Relaxed structures: AuSb

Films of AuSb with (110) faces were cut to different thicknesses. Each has the bulk's composition, and bare surfaces. The in-plane lattice was held at the bulk's, and all atoms relaxed.

AuSb (Fm-3m), relaxed in r2SCAN (our DFT code):
{"group": "Fm-3m", "cell": {"a": 5.699}, "sites": [["Au", "4a", 0, 0, 0], ["Sb", "4b", 0, 0, 0.5]]}

AuSb (Fm-3m), relaxed in BEEF-vdW (VASP):
{"group": "Fm-3m", "cell": {"a": 5.813}, "sites": [["Au", "4a", 0, 0, 0], ["Sb", "4b", 0, 0, 0.5]]}

AuSb (Fm-3m), relaxed in r2SCAN+SOC (our DFT code):
{"group": "Fm-3m", "cell": {"a": 5.686}, "sites": [["Au", "4a", 0, 0, 0], ["Sb", "4b", 0, 0, 0.5]]}

The (110) surface of AuSb (Fm-3m), 4.0 Å film, relaxed in r2SCAN (our DFT code):
4
Lattice="4.0299 0 0 0 5.6991 0 0 0 14.999" pbc="T T F"
Sb 2.015 0 6.645
Au 2.015 2.85 6.608
Au 0 0 8.391
Sb 0 2.85 8.354

The (110) surface of AuSb (Fm-3m), 4.0 Å film, relaxed in PBEsol (our DFT code):
4
Lattice="3.9979 0 0 0 5.6539 0 0 0 14.999" pbc="T T F"
Au 1.999 2.827 6.589
Sb 1.999 0 6.652
Sb 0 2.827 8.347
Au 0 0 8.41

The (110) surface of AuSb (Fm-3m), 4.0 Å film, relaxed in BEEF-vdW (VASP):
4
Lattice="4.1106 0 0 0 5.8133 0 0 0 14.999" pbc="T T F"
Au 2.055 2.907 6.511
Sb 2.055 0 6.759
Sb 0 2.907 8.24
Au 0 0 8.488

The (110) surface of AuSb (Fm-3m), 6.0 Å film, relaxed in r2SCAN (our DFT code):
6
Lattice="4.0299 0 0 0 5.6991 0 0 0 16.9979" pbc="T T F"
Au 2.015 2.85 6.578
Sb 2.015 0 6.661
Au 0 0 8.499
Sb 0 2.85 8.499
Sb 2.015 0 10.337
Au 2.015 2.85 10.42

The (110) surface of AuSb (Fm-3m), 6.0 Å film, relaxed in PBEsol (our DFT code):
6
Lattice="3.9979 0 0 0 5.6539 0 0 0 16.9979" pbc="T T F"
Au 1.999 2.827 6.583
Sb 1.999 0 6.67
Au 0 0 8.499
Sb 0 2.827 8.499
Sb 1.999 0 10.327
Au 1.999 2.827 10.415

The (110) surface of AuSb (Fm-3m), 6.0 Å film, relaxed in BEEF-vdW (VASP):
6
Lattice="4.1106 0 0 0 5.8133 0 0 0 16.9979" pbc="T T F"
Au 2.055 2.907 6.521
Sb 2.055 0 6.65
Au 0 0 8.499
Sb 0 2.907 8.499
Sb 2.055 0 10.348
Au 2.055 2.907 10.477

The (110) surface of AuSb (Fm-3m), 8.0 Å film, relaxed in r2SCAN (our DFT code):
8
Lattice="4.0299 0 0 0 5.6991 0 0 0 18.9969" pbc="T T F"
Au 2.015 2.85 6.543
Sb 2.015 0 6.582
Au 0 0 8.433
Sb 0 2.85 8.637
Sb 2.015 0 10.36
Au 2.015 2.85 10.564
Sb 0 2.85 12.415
Au 0 0 12.454

The (110) surface of AuSb (Fm-3m), 8.0 Å film, relaxed in PBEsol (our DFT code):
8
Lattice="3.9979 0 0 0 5.6539 0 0 0 18.9969" pbc="T T F"
Sb 1.999 0 6.598
Au 1.999 2.827 6.567
Au 0 0 8.442
Sb 0 2.827 8.623
Sb 1.999 0 10.374
Au 1.999 2.827 10.555
Au 0 0 12.43
Sb 0 2.827 12.399

The (110) surface of AuSb (Fm-3m), 8.0 Å film, relaxed in BEEF-vdW (VASP):
8
Lattice="4.1106 0 0 0 5.8133 0 0 0 18.9969" pbc="T T F"
Au 2.055 2.907 6.427
Sb 2.055 0 6.544
Au 0 0 8.411
Sb 0 2.907 8.641
Sb 2.055 0 10.356
Au 2.055 2.907 10.586
Sb 0 2.907 12.453
Au 0 0 12.57

The (110) surface of AuSb (Fm-3m), 10.0 Å film, relaxed in r2SCAN (our DFT code):
10
Lattice="4.0299 0 0 0 5.6991 0 0 0 20.9959" pbc="T T F"
Sb 2.015 0 6.529
Au 2.015 2.85 6.551
Au 0 0 8.389
Sb 0 2.85 8.516
Sb 2.015 0 10.498
Au 2.015 2.85 10.498
Sb 0 2.85 12.48
Au 0 0 12.607
Au 2.015 2.85 14.445
Sb 2.015 0 14.467

The (110) surface of AuSb (Fm-3m), 10.0 Å film, relaxed in PBEsol (our DFT code):
10
Lattice="3.9979 0 0 0 5.6539 0 0 0 20.9959" pbc="T T F"
Sb 1.999 0 6.556
Au 1.999 2.827 6.571
Au 0 0 8.411
Sb 0 2.827 8.522
Sb 1.999 0 10.498
Au 1.999 2.827 10.498
Sb 0 2.827 12.474
Au 0 0 12.585
Sb 1.999 0 14.44
Au 1.999 2.827 14.425

The (110) surface of AuSb (Fm-3m), 10.0 Å film, relaxed in BEEF-vdW (VASP):
10
Lattice="4.1106 0 0 0 5.8133 0 0 0 20.9959" pbc="T T F"
Au 2.055 2.907 6.443
Sb 2.055 0 6.467
Au 0 0 8.343
Sb 0 2.907 8.485
Sb 2.055 0 10.498
Au 2.055 2.907 10.498
Sb 0 2.907 12.51
Au 0 0 12.653
Sb 2.055 0 14.529
Au 2.055 2.907 14.553

The (110) surface of AuSb (Fm-3m), 10.0 Å film, relaxed in r2SCAN+SOC (our DFT code):
10
Lattice="4.0207 0 0 0 5.6861 0 0 0 20.9959" pbc="T T F"
Sb 2.01 0 6.545
Au 2.01 2.843 6.564
Au 0 0 8.4
Sb 0 2.843 8.516
Sb 2.01 0 10.498
Au 2.01 2.843 10.498
Sb 0 2.843 12.479
Au 0 0 12.596
Au 2.01 2.843 14.432
Sb 2.01 0 14.451
